Relaxed structures from a DFT study of AlMe2Cl adsorbed on AlN(0001), with OH on three in four of the top Al atoms and H2O on the rest

They can include metastable forms and reference structures, such as a clean host or a free molecule. Learned potentials proposed many of the starting structures, and made any amorphous part.

A slab (Al49C2ClH30N48O12), relaxed in r2SCAN+rVV10 with the first 57 atoms held:
142
Lattice="10.7517 0 0 -5.3759 9.3113 0 0 0 32" pbc="T T F"
H 1.787 0.009 5.001
H -0.886 1.552 5
H 1.787 3.095 5.001
H 7.163 3.113 5
H 4.49 4.656 5.001
H 1.786 6.216 5.001
H 7.163 6.199 5.001
H -0.886 7.76 5.001
H 1.787 9.302 5.001
N 7.169 0.002 6.023
N 4.48 1.552 6.023
N 9.854 1.552 6.022
N 1.793 3.105 6.023
N 7.169 3.102 6.023
N -0.896 4.656 6.023
N 4.478 4.656 6.023
N -3.583 6.209 6.023
N 1.793 6.206 6.023
N -0.898 7.76 6.023
N 4.48 7.759 6.023
N -3.583 9.31 6.023
Al 3.62 0.064 6.588
Al 0.896 1.552 6.617
Al 6.199 1.552 6.587
Al 3.621 3.04 6.587
Al -1.756 3.167 6.588
Al 0.823 4.655 6.587
Al 6.272 4.655 6.618
Al -1.755 6.144 6.587
Al 3.62 6.271 6.587
Al 0.896 7.76 6.617
Al 6.199 7.759 6.587
Al 3.621 9.248 6.588
N 3.584 0 8.482
N 8.96 0 8.482
N 0.896 1.552 8.482
N 6.272 1.552 8.482
N -1.792 3.104 8.482
N 3.584 3.104 8.482
N 0.896 4.656 8.482
N 6.272 4.656 8.482
N -1.792 6.207 8.482
N 3.584 6.207 8.482
N -4.48 7.759 8.482
N 0.896 7.759 8.482
Al 1.792 0 9.071
Al 7.168 0 9.071
Al -0.896 1.552 9.071
Al 4.48 1.552 9.071
Al 1.792 3.104 9.071
Al 7.168 3.104 9.071
Al -0.896 4.656 9.071
Al 4.48 4.656 9.071
Al -3.584 6.207 9.071
Al 1.792 6.207 9.071
Al -0.896 7.759 9.071
Al 4.48 7.759 9.071
N 1.784 0.008 10.94
N 9.851 1.55 10.939
N -3.577 6.202 10.944
N 4.477 7.744 10.948
N 7.162 0.001 10.953
N 4.48 1.557 10.957
N 1.795 3.109 10.963
N 7.165 3.113 10.95
N -0.88 4.652 10.955
N 4.479 4.651 10.958
N 1.792 6.211 10.969
N -0.895 7.759 10.952
Al 3.577 0.006 11.545
Al 6.273 7.754 11.541
Al 3.589 9.302 11.548
Al 0.884 1.56 11.554
Al 6.271 1.562 11.566
Al -1.79 3.106 11.559
Al 3.586 3.103 11.598
Al 0.903 4.658 11.607
Al 6.269 4.664 11.575
Al -1.785 6.194 11.563
Al 3.587 6.195 11.59
Al 0.893 7.763 11.569
N 0.863 1.552 13.417
N -1.79 3.102 13.426
N 6.273 4.681 13.447
N -1.77 6.19 13.442
N -4.472 7.759 13.405
N -1.822 9.309 13.42
N 3.585 9.281 13.416
N 6.279 1.567 13.455
N 3.591 3.092 13.499
N 0.918 4.664 13.517
N 3.591 6.182 13.489
N 0.876 7.785 13.459
Al 1.761 0.003 13.966
Al 7.177 0.017 13.995
Al 9.823 1.539 14.047
Al 7.185 3.124 14.042
Al 4.503 7.744 14.046
Al -0.922 7.759 13.991
Al 4.482 1.518 14.085
Al 1.779 3.068 14.093
Al -0.896 4.63 14.099
Al 4.499 4.641 14.109
Al -3.565 6.224 14.053
Al 1.796 6.24 14.099
O 1.564 0.133 15.799
O 4.497 1.054 15.77
O 9.531 1.382 15.777
O 1.68 2.647 15.787
O 7.029 3.244 15.792
O -1.05 4.401 15.82
O -3.344 6.454 15.786
O 1.836 6.65 15.802
O -1.177 7.797 15.808
O 4.825 7.769 15.772
O 1.996 9.233 15.821
H 5.718 4.016 15.916
O 4.774 4.45 15.893
H 1.566 1.15 16.014
H -2.071 7.333 16.018
H 8.223 0.42 16.066
H 1.987 8.257 16.081
H -1.16 8.77 16.079
H -4.66 9.017 16.086
H 7.764 3.735 16.194
H -1.109 2.208 16.265
H 6.61 6.724 16.261
H 4.182 7.446 16.407
H 4.971 1.539 16.453
H -0.692 5.019 16.461
H 1.937 6.036 16.548
H 1.869 3.213 16.55
Al 4.492 4.465 17.741
H 5.935 2.32 18.109
Cl 2.292 4.681 18.078
H 4.211 1.938 18.307
H 5.063 7.008 18.278
H 6.479 5.967 18.38
C 4.974 2.706 18.466
C 5.398 6.004 18.553
H 5.077 2.801 19.553
H 5.264 5.932 19.638

A slab (Al49C2ClH30N48O12), relaxed in r2SCAN+rVV10 with the first 57 atoms held:
142
Lattice="10.7517 0 0 -5.3759 9.3113 0 0 0 32" pbc="T T F"
H 1.787 0.009 5.001
H -0.886 1.552 5
H 1.787 3.095 5.001
H 7.163 3.113 5
H 4.49 4.656 5.001
H 1.786 6.216 5.001
H 7.163 6.199 5.001
H -0.886 7.76 5.001
H 1.787 9.302 5.001
N 7.169 0.002 6.023
N 4.48 1.552 6.023
N 9.854 1.552 6.022
N 1.793 3.105 6.023
N 7.169 3.102 6.023
N -0.896 4.656 6.023
N 4.478 4.656 6.023
N -3.583 6.209 6.023
N 1.793 6.206 6.023
N -0.898 7.76 6.023
N 4.48 7.759 6.023
N -3.583 9.31 6.023
Al 3.62 0.064 6.588
Al 0.896 1.552 6.617
Al 6.199 1.552 6.587
Al 3.621 3.04 6.587
Al -1.756 3.167 6.588
Al 0.823 4.655 6.587
Al 6.272 4.655 6.618
Al -1.755 6.144 6.587
Al 3.62 6.271 6.587
Al 0.896 7.76 6.617
Al 6.199 7.759 6.587
Al 3.621 9.248 6.588
N 3.584 0 8.482
N 8.96 0 8.482
N 0.896 1.552 8.482
N 6.272 1.552 8.482
N -1.792 3.104 8.482
N 3.584 3.104 8.482
N 0.896 4.656 8.482
N 6.272 4.656 8.482
N -1.792 6.207 8.482
N 3.584 6.207 8.482
N -4.48 7.759 8.482
N 0.896 7.759 8.482
Al 1.792 0 9.071
Al 7.168 0 9.071
Al -0.896 1.552 9.071
Al 4.48 1.552 9.071
Al 1.792 3.104 9.071
Al 7.168 3.104 9.071
Al -0.896 4.656 9.071
Al 4.48 4.656 9.071
Al -3.584 6.207 9.071
Al 1.792 6.207 9.071
Al -0.896 7.759 9.071
Al 4.48 7.759 9.071
N 1.783 0.004 10.943
N 9.849 1.553 10.939
N -0.879 4.653 10.949
N 7.172 6.198 10.945
N -0.895 7.762 10.949
N 4.481 1.558 10.957
N 1.797 3.106 10.96
N 7.162 3.111 10.952
N 4.477 4.654 10.963
N 1.794 6.212 10.969
N 4.48 7.747 10.954
N 1.791 9.309 10.952
Al 3.576 0.008 11.544
Al 6.275 7.749 11.55
Al 0.881 1.559 11.552
Al 6.274 1.556 11.566
Al -1.792 3.111 11.557
Al 3.586 3.104 11.598
Al 0.904 4.655 11.597
Al 6.267 4.66 11.579
Al -1.784 6.196 11.554
Al 3.587 6.202 11.596
Al 0.893 7.763 11.567
Al 3.592 9.306 11.555
N 3.554 0.005 13.419
N 0.858 1.55 13.412
N -1.797 3.121 13.423
N -1.769 6.194 13.423
N -4.462 7.745 13.421
N 3.591 9.293 13.426
N 6.284 1.551 13.454
N 3.592 3.095 13.501
N 0.921 4.655 13.499
N 6.263 4.671 13.457
N 3.588 6.199 13.503
N 0.874 7.782 13.455
Al 1.758 0.006 13.964
Al 7.184 0.005 14.003
Al 7.18 3.117 14.037
Al -0.926 7.759 13.983
Al 4.486 1.521 14.084
Al 9.817 1.56 14.052
Al 1.776 3.063 14.088
Al -0.889 4.643 14.093
Al 4.485 4.651 14.104
Al -3.56 6.21 14.055
Al 1.783 6.23 14.087
Al 4.506 7.761 14.071
O 1.521 0.087 15.787
O 4.479 1.084 15.781
O 9.484 1.502 15.773
O 1.651 2.646 15.779
O 6.937 3.29 15.767
O -1 4.524 15.828
O -3.374 6.39 15.804
O 1.706 6.598 15.796
O -1.214 7.833 15.797
O 4.687 7.962 15.801
O 1.977 9.113 15.828
O 4.69 4.537 15.91
H 1.507 1.079 16.03
H 5.589 4.06 15.979
H -2.094 7.363 16.01
H 1.925 8.099 16.031
H -4.727 8.939 16.019
H 8.213 0.182 16.134
H -1.201 8.805 16.07
H -1.003 2.312 16.231
H -3.013 5.589 16.21
H 4.958 1.581 16.449
H 7.507 2.849 16.4
H -0.368 4.985 16.386
H 4.91 7.219 16.374
H 1.869 3.202 16.54
H 1.903 6.021 16.552
Al 4.382 4.672 17.757
Cl 2.175 4.646 18.094
H 6.026 6.675 18.112
H 4.416 2.139 18.32
H 6.081 2.741 18.297
H 4.364 7.226 18.358
C 5.049 3.004 18.547
C 5.039 6.374 18.474
H 5.021 3.105 19.637
H 5.141 6.225 19.555

A slab (Al49C2ClH30N48O12), relaxed in r2SCAN+rVV10 with the first 57 atoms held:
142
Lattice="10.7517 0 0 -5.3759 9.3113 0 0 0 32" pbc="T T F"
H 1.787 0.009 5.001
H -0.886 1.552 5
H 1.787 3.095 5.001
H 7.163 3.113 5
H 4.49 4.656 5.001
H 1.786 6.216 5.001
H 7.163 6.199 5.001
H -0.886 7.76 5.001
H 1.787 9.302 5.001
N 7.169 0.002 6.023
N 4.48 1.552 6.023
N 9.854 1.552 6.022
N 1.793 3.105 6.023
N 7.169 3.102 6.023
N -0.896 4.656 6.023
N 4.478 4.656 6.023
N -3.583 6.209 6.023
N 1.793 6.206 6.023
N -0.898 7.76 6.023
N 4.48 7.759 6.023
N -3.583 9.31 6.023
Al 3.62 0.064 6.588
Al 0.896 1.552 6.617
Al 6.199 1.552 6.587
Al 3.621 3.04 6.587
Al -1.756 3.167 6.588
Al 0.823 4.655 6.587
Al 6.272 4.655 6.618
Al -1.755 6.144 6.587
Al 3.62 6.271 6.587
Al 0.896 7.76 6.617
Al 6.199 7.759 6.587
Al 3.621 9.248 6.588
N 3.584 0 8.482
N 8.96 0 8.482
N 0.896 1.552 8.482
N 6.272 1.552 8.482
N -1.792 3.104 8.482
N 3.584 3.104 8.482
N 0.896 4.656 8.482
N 6.272 4.656 8.482
N -1.792 6.207 8.482
N 3.584 6.207 8.482
N -4.48 7.759 8.482
N 0.896 7.759 8.482
Al 1.792 0 9.071
Al 7.168 0 9.071
Al -0.896 1.552 9.071
Al 4.48 1.552 9.071
Al 1.792 3.104 9.071
Al 7.168 3.104 9.071
Al -0.896 4.656 9.071
Al 4.48 4.656 9.071
Al -3.584 6.207 9.071
Al 1.792 6.207 9.071
Al -0.896 7.759 9.071
Al 4.48 7.759 9.071
N 1.794 0.009 10.99
N 7.166 0.007 10.982
N -0.888 1.548 10.968
N 4.479 1.547 10.986
N 1.79 3.104 10.982
N 7.162 3.106 10.982
N -0.886 4.644 10.969
N 4.48 4.657 10.981
N 1.784 6.212 10.971
N 7.168 6.201 10.962
N -0.901 7.765 10.985
N 4.484 7.755 10.964
Al -1.788 3.096 11.547
Al -1.79 6.188 11.535
Al 3.574 6.216 11.545
Al -4.476 7.752 11.543
Al 0.895 7.761 11.547
Al 3.596 9.306 11.541
Al 3.583 0.007 11.579
Al 0.891 1.56 11.572
Al 6.264 1.558 11.569
Al 3.583 3.1 11.555
Al 0.899 4.659 11.572
Al 6.273 4.664 11.557
N 8.954 3.083 13.444
N -1.777 6.165 13.42
N 3.565 6.221 13.45
N -4.466 7.747 13.441
N 0.888 7.777 13.447
N 3.597 9.285 13.436
N 3.582 0.002 13.548
N 0.886 1.565 13.495
N 6.261 1.564 13.519
N 3.588 3.105 13.46
N 0.912 4.662 13.5
N 6.269 4.673 13.473
Al 7.182 0 13.964
Al 1.806 3.107 14.049
Al 7.175 3.125 13.994
Al -0.887 4.617 14.046
Al 4.466 4.676 13.961
Al -3.549 6.214 14.049
Al -0.899 7.717 13.959
Al 4.498 7.74 14.027
Al -3.614 9.305 13.999
Al 9.828 1.532 14.061
Al 4.466 1.582 14.113
Al 1.788 6.234 14.066
O 9.576 1.277 15.811
O 7.391 3.278 15.847
O -0.993 4.252 15.806
O 4.364 4.688 15.773
O -3.205 6.301 15.793
O 1.608 6.597 15.813
O -0.86 7.367 15.779
O 4.825 7.603 15.805
O 1.989 9.264 15.82
O 4.296 1.89 15.903
O 2.001 3.055 15.876
O -3.915 9.218 15.851
H 8.296 3.743 16.03
H -1.707 6.862 16.037
H 0.029 6.963 16.044
H -4.732 8.605 16.007
H 8.242 0.445 16.05
H 4.518 5.579 16.148
H 1.976 8.319 16.133
H 1.265 0.758 16.289
H -1.068 2.036 16.398
H 1.243 3.438 16.353
H 6.702 3.695 16.392
H 6.859 6.571 16.414
H -0.666 4.813 16.52
H 1.878 6.001 16.547
H 4.161 7.817 16.476
H -1.533 9.261 16.505
C 4.354 0.821 16.882
Al 3.599 3.444 16.889
H 5.391 0.583 17.115
H 3.856 1.137 17.802
Cl 2.14 4.774 18.148
H 5.793 2.758 18.185
C 4.878 3.327 18.387
H 5.168 4.357 18.632
H 4.458 2.922 19.312

A slab (Al48H24N48O12), relaxed in r2SCAN+rVV10 with the first 57 atoms held:
132
Lattice="10.7517 0 0 -5.3759 9.3113 0 0 0 28" pbc="T T F"
H 1.787 0.009 5.001
H -0.886 1.552 5
H 1.787 3.095 5.001
H 7.163 3.113 5
H 4.49 4.656 5.001
H 1.786 6.216 5.001
H 7.163 6.199 5.001
H -0.886 7.76 5.001
H 1.787 9.302 5.001
N 7.169 0.002 6.023
N 4.48 1.552 6.023
N 9.854 1.552 6.022
N 1.793 3.105 6.023
N 7.169 3.102 6.023
N -0.896 4.656 6.023
N 4.478 4.656 6.023
N -3.583 6.209 6.023
N 1.793 6.206 6.023
N -0.898 7.76 6.023
N 4.48 7.759 6.023
N -3.583 9.31 6.023
Al 3.62 0.064 6.588
Al 0.896 1.552 6.617
Al 6.199 1.552 6.587
Al 3.621 3.04 6.587
Al -1.756 3.167 6.588
Al 0.823 4.655 6.587
Al 6.272 4.655 6.618
Al -1.755 6.144 6.587
Al 3.62 6.271 6.587
Al 0.896 7.76 6.617
Al 6.199 7.759 6.587
Al 3.621 9.248 6.588
N 3.584 0 8.482
N 8.96 0 8.482
N 0.896 1.552 8.482
N 6.272 1.552 8.482
N -1.792 3.104 8.482
N 3.584 3.104 8.482
N 0.896 4.656 8.482
N 6.272 4.656 8.482
N -1.792 6.207 8.482
N 3.584 6.207 8.482
N -4.48 7.759 8.482
N 0.896 7.759 8.482
Al 1.792 0 9.071
Al 7.168 0 9.071
Al -0.896 1.552 9.071
Al 4.48 1.552 9.071
Al 1.792 3.104 9.071
Al 7.168 3.104 9.071
Al -0.896 4.656 9.071
Al 4.48 4.656 9.071
Al -3.584 6.207 9.071
Al 1.792 6.207 9.071
Al -0.896 7.759 9.071
Al 4.48 7.759 9.071
N 1.784 0.011 10.945
N 9.849 1.554 10.943
N -3.577 6.202 10.949
N 4.481 7.751 10.942
N 4.484 1.551 10.954
N 1.797 3.107 10.957
N 7.16 3.112 10.951
N -0.886 4.65 10.957
N 4.485 4.653 10.954
N 1.785 6.211 10.96
N -0.896 7.76 10.959
N 1.79 9.306 10.956
Al -4.478 7.755 11.542
Al 3.576 0.008 11.55
Al 0.882 1.565 11.557
Al 6.276 1.558 11.569
Al 3.593 3.102 11.581
Al 8.951 3.106 11.571
Al 0.902 4.654 11.594
Al 6.272 4.662 11.589
Al -1.786 6.194 11.569
Al 3.584 6.202 11.568
Al 0.894 7.759 11.575
Al 3.592 9.302 11.551
N 3.552 0.004 13.435
N 0.862 1.566 13.427
N 8.937 3.101 13.442
N 3.58 6.202 13.441
N -4.469 7.765 13.409
N 3.595 9.283 13.422
N 6.287 1.545 13.453
N 3.609 3.088 13.467
N 0.919 4.65 13.495
N 6.276 4.683 13.472
N -1.768 6.189 13.453
N 0.877 7.772 13.475
Al 1.755 0.011 13.967
Al 7.189 0.002 14
Al 9.817 1.547 14.046
Al 4.5 7.736 14.047
Al -0.921 7.76 13.994
Al 4.496 1.524 14.075
Al 1.807 3.076 14.069
Al 7.155 3.114 14.096
Al -0.892 4.619 14.094
Al 4.48 4.664 14.083
Al -3.562 6.229 14.064
Al 1.802 6.218 14.079
O 1.595 0.201 15.813
O 4.568 1.159 15.798
O 9.608 1.361 15.784
O 1.867 2.705 15.804
O 6.919 3.055 15.827
O -0.992 4.38 15.814
O 4.345 4.765 15.837
O -3.342 6.516 15.799
O 1.827 6.479 15.824
O 4.719 7.716 15.797
O -1.152 7.823 15.82
O 2.04 9.143 15.833
H 1.679 1.233 15.991
H -2.052 7.361 16.027
H 8.266 0.311 16.081
H 2.078 8.168 16.074
H -1.124 8.781 16.103
H -4.652 9.201 16.139
H 4.476 6.865 16.188
H 6.62 6.9 16.203
H 5.319 1.559 16.257
H -1.094 2.207 16.251
H 2.645 3.035 16.27
H 7.543 3.585 16.337
H 5.051 4.28 16.286
H 2.429 5.902 16.311
H -0.46 4.919 16.404
